Relaxed structures: KNaVF6

In KNaVF6, one V atom in 4 was replaced by Fe or Ta. All runs used one cell of 36 atoms, in which the atoms and the lattice relaxed.

Fe substituting for V in KNaVF6 (F-43m), 1 in 4, spin-polarized, relaxed in PBEsol (VASP):
{"group": "P-43m", "cell": {"a": 8.255}, "sites": [["F", "6f", 0, 0, 0.2353], ["F", "6g", 0.2219, 0.5, 0.5], ["F", "12h", 0, 0.2791, 0.5], ["Fe", "1a", 0, 0, 0], ["K", "4e", 0.2307, 0.2307, 0.2307], ["Na", "1b", 0.5, 0.5, 0.5], ["Na", "3d", 0, 0, 0.5], ["V", "3c", 0, 0.5, 0.5]]}

Ta substituting for V in KNaVF6 (F-43m), 1 in 4, spin-polarized, relaxed in PBEsol (VASP):
{"group": "P-43m", "cell": {"a": 8.303}, "sites": [["F", "6f", 0, 0, 0.2295], ["F", "6g", 0.2275, 0.5, 0.5], ["F", "12h", 0, 0.2743, 0.5], ["K", "4e", 0.2741, 0.2741, 0.2741], ["Na", "1b", 0.5, 0.5, 0.5], ["Na", "3d", 0, 0, 0.5], ["Ta", "1a", 0, 0, 0], ["V", "3c", 0, 0.5, 0.5]]}
